Relaxed structures from a DFT study of MeCHO adsorbed on Si(100)-(2×1), with one H on each dimer atom

They can include metastable forms and reference structures, such as a clean host or a free molecule. Learned potentials proposed many of the starting structures, and made any amorphous part.

A slab (C2H28OSi56), relaxed in r2SCAN+rVV10 with the first 32 atoms held:
87
Lattice="10.8715 0 0 0 10.8715 0 0 0 31" pbc="T T F"
H 0.806 0.806 5.006
H 6.239 0.804 5
H 1.912 1.912 5.006
H 7.35 1.914 5
H 3.524 3.524 5.006
H 8.957 3.522 5
H 4.63 4.63 5.006
H 10.068 4.632 5
H 0.804 6.239 5
H 6.242 6.242 5.006
H 7.348 7.348 5.006
H 1.914 7.35 5
H 3.522 8.957 5
H 8.959 8.959 5.006
H 4.632 10.068 5
H 10.066 10.066 5.006
Si 0 0 5.928
Si 5.436 0 5.928
Si 2.718 2.718 5.928
Si 8.154 2.718 5.928
Si 0 5.436 5.928
Si 5.436 5.436 5.928
Si 2.718 8.154 5.928
Si 8.154 8.154 5.928
Si 4.077 1.359 7.287
Si 9.513 1.359 7.287
Si 1.359 4.077 7.287
Si 6.795 4.077 7.287
Si 4.077 6.795 7.287
Si 9.513 6.795 7.287
Si 1.359 9.513 7.287
Si 6.795 9.513 7.287
Si 8.131 0.023 8.643
Si 5.458 2.696 8.643
Si 10.849 2.741 8.643
Si 8.177 5.414 8.643
Si 2.695 5.46 8.644
Si 0.025 8.131 8.644
Si 5.412 8.177 8.644
Si 2.741 10.848 8.644
Si 1.358 1.358 9.918
Si 4.079 4.08 9.918
Si 6.793 6.794 9.918
Si 9.515 9.515 9.918
Si 6.794 1.358 10.082
Si 9.516 4.081 10.082
Si 1.365 6.801 10.086
Si 4.07 9.506 10.085
Si 2.718 2.719 11.229
Si 5.432 5.441 11.238
Si 8.155 8.154 11.229
Si 0.005 10.868 11.238
Si 8.155 2.72 11.476
Si 0.006 5.442 11.483
Si 2.717 8.154 11.502
Si 5.43 10.867 11.478
Si 9.587 1.288 12.716
Si 4 1.432 12.718
Si 1.44 4.006 12.723
Si 6.723 4.152 12.716
Si 4.153 6.719 12.743
Si 9.441 6.876 12.722
Si 6.867 9.436 12.717
Si 1.283 9.589 12.744
Si 2.204 0.521 13.941
Si 0.503 2.221 13.935
Si 4.938 3.215 13.931
Si 3.238 4.914 13.946
Si 7.656 5.939 13.934
Si 5.956 7.64 13.941
Si 10.349 8.675 13.946
Si 8.649 10.375 13.931
O 2.648 8.084 15.094
H 2.578 0.183 15.348
H 0.125 2.6 15.331
H 5.316 2.833 15.326
H 8.034 5.562 15.331
H 5.618 8.015 15.348
H 8.268 10.753 15.326
H 2.876 5.239 15.356
H 10.672 8.313 15.357
C 2.809 8.241 16.281
H 3.558 8.976 16.646
H 1.352 6.803 16.903
C 2.061 7.503 17.338
H 2.773 6.976 17.98
H 1.543 8.223 17.978

A slab (C2H28OSi56), relaxed in r2SCAN+rVV10 with the first 32 atoms held:
87
Lattice="10.8715 0 0 0 10.8715 0 0 0 31" pbc="T T F"
H 0.806 0.806 5.006
H 6.239 0.804 5
H 1.912 1.912 5.006
H 7.35 1.914 5
H 3.524 3.524 5.006
H 8.957 3.522 5
H 4.63 4.63 5.006
H 10.068 4.632 5
H 0.804 6.239 5
H 6.242 6.242 5.006
H 7.348 7.348 5.006
H 1.914 7.35 5
H 3.522 8.957 5
H 8.959 8.959 5.006
H 4.632 10.068 5
H 10.066 10.066 5.006
Si 0 0 5.928
Si 5.436 0 5.928
Si 2.718 2.718 5.928
Si 8.154 2.718 5.928
Si 0 5.436 5.928
Si 5.436 5.436 5.928
Si 2.718 8.154 5.928
Si 8.154 8.154 5.928
Si 4.077 1.359 7.287
Si 9.513 1.359 7.287
Si 1.359 4.077 7.287
Si 6.795 4.077 7.287
Si 4.077 6.795 7.287
Si 9.513 6.795 7.287
Si 1.359 9.513 7.287
Si 6.795 9.513 7.287
Si 8.131 0.023 8.643
Si 5.459 2.696 8.643
Si 10.849 2.742 8.644
Si 8.178 5.413 8.644
Si 2.694 5.459 8.644
Si 0.023 8.13 8.644
Si 5.413 8.177 8.643
Si 2.74 10.849 8.643
Si 1.36 1.361 9.918
Si 4.075 4.075 9.918
Si 6.797 6.796 9.918
Si 9.511 9.511 9.917
Si 6.798 1.362 10.082
Si 9.518 4.082 10.086
Si 1.352 6.788 10.085
Si 4.075 9.511 10.082
Si 0 0 11.229
Si 2.713 2.723 11.239
Si 5.435 5.436 11.229
Si 8.159 8.149 11.238
Si 5.437 0.002 11.476
Si 8.159 2.723 11.483
Si -0.001 5.434 11.501
Si 2.712 8.148 11.478
Si 9.593 1.286 12.722
Si 4.005 1.433 12.716
Si 1.435 4 12.744
Si 6.721 4.157 12.722
Si 4.147 6.716 12.718
Si 9.435 6.87 12.743
Si 6.869 9.441 12.716
Si 1.281 9.583 12.718
Si 2.221 0.493 13.93
Si 0.521 2.192 13.944
Si 4.936 3.221 13.935
Si 3.236 4.922 13.943
Si 7.628 5.957 13.943
Si 5.93 7.656 13.93
Si 10.358 8.671 13.942
Si 8.657 10.371 13.935
O 10.795 5.359 15.108
H 2.599 0.113 15.326
H 5.316 2.842 15.331
H 2.897 5.296 15.35
H 5.55 8.034 15.326
H 10.733 8.332 15.349
H 8.278 10.751 15.331
H 0.16 2.513 15.356
H 7.949 5.597 15.355
C 0.021 5.462 16.308
H 0.744 6.183 16.746
H 9.415 3.988 16.79
C 10.095 4.674 17.29
H 10.777 4.124 17.945
H 9.537 5.361 17.934

A slab (C2H28OSi56), relaxed in r2SCAN+rVV10 with the first 32 atoms held:
87
Lattice="10.8715 0 0 0 10.8715 0 0 0 31" pbc="T T F"
H 0.806 0.806 5.006
H 6.239 0.804 5
H 1.912 1.912 5.006
H 7.35 1.914 5
H 3.524 3.524 5.006
H 8.957 3.522 5
H 4.63 4.63 5.006
H 10.068 4.632 5
H 0.804 6.239 5
H 6.242 6.242 5.006
H 7.348 7.348 5.006
H 1.914 7.35 5
H 3.522 8.957 5
H 8.959 8.959 5.006
H 4.632 10.068 5
H 10.066 10.066 5.006
Si 0 0 5.928
Si 5.436 0 5.928
Si 2.718 2.718 5.928
Si 8.154 2.718 5.928
Si 0 5.436 5.928
Si 5.436 5.436 5.928
Si 2.718 8.154 5.928
Si 8.154 8.154 5.928
Si 4.077 1.359 7.287
Si 9.513 1.359 7.287
Si 1.359 4.077 7.287
Si 6.795 4.077 7.287
Si 4.077 6.795 7.287
Si 9.513 6.795 7.287
Si 1.359 9.513 7.287
Si 6.795 9.513 7.287
Si 8.131 0.025 8.644
Si 5.46 2.695 8.644
Si 10.848 2.741 8.644
Si 8.177 5.412 8.644
Si 2.695 5.458 8.643
Si 0.023 8.131 8.643
Si 5.413 8.177 8.643
Si 2.74 10.849 8.643
Si 1.357 1.358 9.918
Si 4.079 4.079 9.917
Si 6.794 6.793 9.918
Si 9.514 9.515 9.918
Si 6.802 1.366 10.085
Si 9.508 4.072 10.086
Si 1.356 6.792 10.082
Si 4.079 9.515 10.082
Si 10.867 0.005 11.239
Si 2.718 2.719 11.229
Si 5.44 5.431 11.238
Si 8.154 8.154 11.229
Si 5.442 0.006 11.478
Si 8.155 2.719 11.502
Si 10.867 5.431 11.483
Si 2.717 8.153 11.476
Si 9.59 1.284 12.744
Si 4.006 1.438 12.718
Si 1.432 3.997 12.722
Si 6.719 4.154 12.744
Si 4.149 6.721 12.716
Si 9.433 6.868 12.722
Si 6.873 9.443 12.718
Si 1.285 9.585 12.716
Si 2.224 0.498 13.93
Si 0.525 2.198 13.944
Si 4.918 3.232 13.943
Si 3.218 4.933 13.935
Si 7.633 5.961 13.944
Si 5.933 7.66 13.93
Si 10.368 8.654 13.935
Si 8.667 10.354 13.943
O 8.225 2.788 15.111
H 2.604 0.12 15.326
H 5.257 2.857 15.349
H 2.838 5.311 15.331
H 5.556 8.04 15.325
H 10.747 8.274 15.331
H 8.292 10.693 15.35
H 0.204 2.56 15.356
H 7.995 5.641 15.355
C 8.114 2.686 16.31
H 7.39 1.961 16.739
H 9.582 4.163 16.806
C 8.895 3.481 17.3
H 8.202 4.036 17.94
H 9.441 2.798 17.958

A slab (C2H28OSi56), relaxed in r2SCAN+rVV10 with the first 32 atoms held:
87
Lattice="10.8715 0 0 0 10.8715 0 0 0 31" pbc="T T F"
H 0.806 0.806 5.006
H 6.239 0.804 5
H 1.912 1.912 5.006
H 7.35 1.914 5
H 3.524 3.524 5.006
H 8.957 3.522 5
H 4.63 4.63 5.006
H 10.068 4.632 5
H 0.804 6.239 5
H 6.242 6.242 5.006
H 7.348 7.348 5.006
H 1.914 7.35 5
H 3.522 8.957 5
H 8.959 8.959 5.006
H 4.632 10.068 5
H 10.066 10.066 5.006
Si 0 0 5.928
Si 5.436 0 5.928
Si 2.718 2.718 5.928
Si 8.154 2.718 5.928
Si 0 5.436 5.928
Si 5.436 5.436 5.928
Si 2.718 8.154 5.928
Si 8.154 8.154 5.928
Si 4.077 1.359 7.287
Si 9.513 1.359 7.287
Si 1.359 4.077 7.287
Si 6.795 4.077 7.287
Si 4.077 6.795 7.287
Si 9.513 6.795 7.287
Si 1.359 9.513 7.287
Si 6.795 9.513 7.287
Si 8.132 0.023 8.644
Si 5.458 2.696 8.643
Si 10.849 2.74 8.643
Si 8.176 5.413 8.643
Si 2.695 5.461 8.644
Si 0.025 8.131 8.644
Si 5.411 8.177 8.644
Si 2.741 10.847 8.644
Si 1.357 1.355 9.917
Si 4.079 4.08 9.918
Si 6.792 6.793 9.918
Si 9.517 9.514 9.918
Si 6.793 1.358 10.082
Si 9.514 4.079 10.082
Si 1.365 6.801 10.087
Si 4.07 9.506 10.087
Si 2.718 2.717 11.226
Si 5.429 5.442 11.24
Si 8.154 8.154 11.226
Si 0.008 10.864 11.241
Si 8.153 2.718 11.478
Si 0.004 5.44 11.479
Si 2.718 8.153 11.506
Si 5.431 10.867 11.479
Si 9.587 1.285 12.717
Si 3.998 1.432 12.718
Si 1.438 4.003 12.715
Si 6.72 4.152 12.718
Si 4.153 6.718 12.75
Si 9.439 6.873 12.718
Si 6.868 9.434 12.715
Si 1.284 9.587 12.752
Si 2.203 0.523 13.945
Si 0.501 2.221 13.932
Si 4.933 3.216 13.933
Si 3.229 4.914 13.944
Si 7.655 5.939 13.934
Si 5.957 7.643 13.944
Si 10.348 8.668 13.944
Si 8.65 10.371 13.932
O 2.739 8.131 15.215
H 0.124 2.603 15.328
H 5.31 2.835 15.329
H 2.84 5.238 15.348
H 8.036 5.562 15.329
H 5.63 8.03 15.348
H 8.268 10.747 15.328
H 2.583 0.198 15.352
H 10.672 8.288 15.352
C 2.579 8.282 16.402
H 1.842 9.028 16.771
H 4.017 6.822 17.025
C 3.312 7.527 17.458
H 2.589 7.003 18.09
H 3.832 8.236 18.109

A slab (C2H28OSi56), relaxed in r2SCAN+rVV10 with the first 32 atoms held:
87
Lattice="10.8715 0 0 0 10.8715 0 0 0 31" pbc="T T F"
H 0.806 0.806 5.006
H 6.239 0.804 5
H 1.912 1.912 5.006
H 7.35 1.914 5
H 3.524 3.524 5.006
H 8.957 3.522 5
H 4.63 4.63 5.006
H 10.068 4.632 5
H 0.804 6.239 5
H 6.242 6.242 5.006
H 7.348 7.348 5.006
H 1.914 7.35 5
H 3.522 8.957 5
H 8.959 8.959 5.006
H 4.632 10.068 5
H 10.066 10.066 5.006
Si 0 0 5.928
Si 5.436 0 5.928
Si 2.718 2.718 5.928
Si 8.154 2.718 5.928
Si 0 5.436 5.928
Si 5.436 5.436 5.928
Si 2.718 8.154 5.928
Si 8.154 8.154 5.928
Si 4.077 1.359 7.287
Si 9.513 1.359 7.287
Si 1.359 4.077 7.287
Si 6.795 4.077 7.287
Si 4.077 6.795 7.287
Si 9.513 6.795 7.287
Si 1.359 9.513 7.287
Si 6.795 9.513 7.287
Si 8.132 0.023 8.643
Si 5.459 2.695 8.644
Si 10.85 2.741 8.643
Si 8.175 5.414 8.643
Si 2.695 5.459 8.645
Si 0.025 8.13 8.644
Si 5.411 8.177 8.643
Si 2.74 10.85 8.644
Si 1.362 1.363 9.922
Si 4.078 4.077 9.918
Si 6.789 6.792 9.918
Si 9.515 9.513 9.917
Si 6.795 1.358 10.083
Si 9.514 4.08 10.079
Si 1.361 6.795 10.086
Si 4.072 9.51 10.082
Si 0.003 0 11.235
Si 2.722 2.722 11.241
Si 5.433 5.432 11.241
Si 8.153 8.153 11.227
Si 8.16 2.719 11.477
Si 0.002 5.435 11.483
Si 2.72 8.151 11.492
Si 5.433 10.866 11.477
Si 9.593 1.289 12.721
Si 4.005 1.428 12.724
Si 1.439 4.01 12.734
Si 6.728 4.147 12.721
Si 4.148 6.712 12.741
Si 9.435 6.871 12.719
Si 6.867 9.433 12.715
Si 1.283 9.589 12.733
Si 2.212 0.51 13.948
Si 0.51 2.215 13.944
Si 4.957 3.2 13.942
Si 7.651 5.94 13.941
Si 5.95 7.644 13.94
Si 10.343 8.675 13.933
Si 8.647 10.377 13.929
Si 3.253 4.895 13.973
H 2.59 0.133 15.344
H 0.128 2.588 15.339
H 5.331 2.825 15.338
H 8.033 5.565 15.335
H 1.093 6.144 15.274
H 5.59 8.03 15.337
H 10.677 8.312 15.34
H 8.273 10.746 15.327
H 2.839 7.926 15.371
O 2.914 5.179 15.562
C 1.904 6.084 16.014
C 2.487 7.452 16.291
H 1.736 8.105 16.738
H 1.484 5.65 16.925
H 3.331 7.368 16.977

A slab (C2H28OSi56), relaxed in r2SCAN+rVV10 with the first 32 atoms held:
87
Lattice="10.8715 0 0 0 10.8715 0 0 0 31" pbc="T T F"
H 0.806 0.806 5.006
H 6.239 0.804 5
H 1.912 1.912 5.006
H 7.35 1.914 5
H 3.524 3.524 5.006
H 8.957 3.522 5
H 4.63 4.63 5.006
H 10.068 4.632 5
H 0.804 6.239 5
H 6.242 6.242 5.006
H 7.348 7.348 5.006
H 1.914 7.35 5
H 3.522 8.957 5
H 8.959 8.959 5.006
H 4.632 10.068 5
H 10.066 10.066 5.006
Si 0 0 5.928
Si 5.436 0 5.928
Si 2.718 2.718 5.928
Si 8.154 2.718 5.928
Si 0 5.436 5.928
Si 5.436 5.436 5.928
Si 2.718 8.154 5.928
Si 8.154 8.154 5.928
Si 4.077 1.359 7.287
Si 9.513 1.359 7.287
Si 1.359 4.077 7.287
Si 6.795 4.077 7.287
Si 4.077 6.795 7.287
Si 9.513 6.795 7.287
Si 1.359 9.513 7.287
Si 6.795 9.513 7.287
Si 8.131 0.023 8.644
Si 5.46 2.694 8.643
Si 10.849 2.742 8.644
Si 8.175 5.414 8.643
Si 2.695 5.459 8.645
Si 0.023 8.131 8.644
Si 5.412 8.176 8.644
Si 2.74 10.851 8.643
Si 1.362 1.362 9.92
Si 4.078 4.076 9.917
Si 6.792 6.793 9.92
Si 9.513 9.513 9.919
Si 6.796 1.359 10.085
Si 9.514 4.081 10.081
Si 1.359 6.796 10.085
Si 4.073 9.512 10.081
Si 0.002 0.001 11.234
Si 2.723 2.72 11.237
Si 5.435 5.431 11.238
Si 8.153 8.153 11.234
Si 8.159 2.721 11.48
Si 0 5.436 11.485
Si 2.718 8.154 11.485
Si 5.434 10.867 11.48
Si 9.593 1.289 12.723
Si 4.006 1.429 12.724
Si 1.439 4.008 12.727
Si 6.726 4.149 12.725
Si 4.147 6.716 12.728
Si 9.436 6.872 12.729
Si 6.866 9.434 12.722
Si 1.283 9.59 12.729
Si 2.213 0.51 13.946
Si 0.511 2.215 13.944
Si 4.954 3.201 13.948
Si 7.646 5.942 13.946
Si 5.94 7.644 13.944
Si 10.349 8.677 13.941
Si 8.649 10.377 13.934
Si 3.256 4.899 13.954
H 2.589 0.13 15.341
H 0.131 2.592 15.338
H 5.327 2.828 15.344
H 8.026 5.566 15.341
H 0.947 5.974 15.307
H 5.565 8.024 15.338
H 10.701 8.325 15.348
H 8.276 10.751 15.331
H 2.206 7.219 15.361
O 2.884 5.268 15.523
C 1.891 6.259 15.795
C 1.705 6.381 17.287
H 0.949 7.135 17.511
H 1.383 5.428 17.708
H 2.641 6.673 17.764

A slab (C2H28OSi56), relaxed in r2SCAN+rVV10 with the first 32 atoms held:
87
Lattice="10.8715 0 0 0 10.8715 0 0 0 31" pbc="T T F"
H 0.806 0.806 5.006
H 6.239 0.804 5
H 1.912 1.912 5.006
H 7.35 1.914 5
H 3.524 3.524 5.006
H 8.957 3.522 5
H 4.63 4.63 5.006
H 10.068 4.632 5
H 0.804 6.239 5
H 6.242 6.242 5.006
H 7.348 7.348 5.006
H 1.914 7.35 5
H 3.522 8.957 5
H 8.959 8.959 5.006
H 4.632 10.068 5
H 10.066 10.066 5.006
Si 0 0 5.928
Si 5.436 0 5.928
Si 2.718 2.718 5.928
Si 8.154 2.718 5.928
Si 0 5.436 5.928
Si 5.436 5.436 5.928
Si 2.718 8.154 5.928
Si 8.154 8.154 5.928
Si 4.077 1.359 7.287
Si 9.513 1.359 7.287
Si 1.359 4.077 7.287
Si 6.795 4.077 7.287
Si 4.077 6.795 7.287
Si 9.513 6.795 7.287
Si 1.359 9.513 7.287
Si 6.795 9.513 7.287
Si 8.131 0.023 8.644
Si 5.46 2.694 8.643
Si 10.85 2.742 8.644
Si 8.175 5.414 8.643
Si 2.695 5.459 8.645
Si 0.024 8.131 8.644
Si 5.412 8.176 8.644
Si 2.74 10.85 8.643
Si 1.362 1.362 9.92
Si 4.078 4.076 9.917
Si 6.793 6.793 9.92
Si 9.513 9.513 9.919
Si 6.796 1.358 10.085
Si 9.514 4.081 10.081
Si 1.359 6.795 10.085
Si 4.074 9.512 10.081
Si 0.002 0.001 11.234
Si 2.723 2.72 11.238
Si 5.435 5.431 11.238
Si 8.154 8.152 11.234
Si 8.16 2.72 11.48
Si 0.001 5.436 11.485
Si 2.719 8.153 11.485
Si 5.434 10.866 11.48
Si 9.593 1.288 12.723
Si 4.006 1.428 12.724
Si 1.44 4.007 12.728
Si 6.726 4.149 12.724
Si 4.147 6.715 12.728
Si 9.436 6.872 12.729
Si 6.866 9.433 12.723
Si 1.283 9.59 12.729
Si 2.213 0.509 13.946
Si 0.511 2.214 13.944
Si 4.955 3.2 13.947
Si 7.646 5.942 13.946
Si 5.94 7.643 13.944
Si 10.35 8.676 13.941
Si 8.65 10.376 13.935
Si 3.257 4.898 13.955
H 2.589 0.129 15.341
H 0.131 2.59 15.338
H 5.328 2.827 15.344
H 8.025 5.565 15.341
H 0.948 5.962 15.333
H 5.564 8.024 15.338
H 10.703 8.324 15.348
H 8.276 10.75 15.331
H 2.202 7.213 15.355
O 2.89 5.265 15.524
C 1.898 6.255 15.804
C 1.736 6.39 17.297
H 0.981 7.143 17.526
H 1.426 5.44 17.733
H 2.679 6.691 17.755
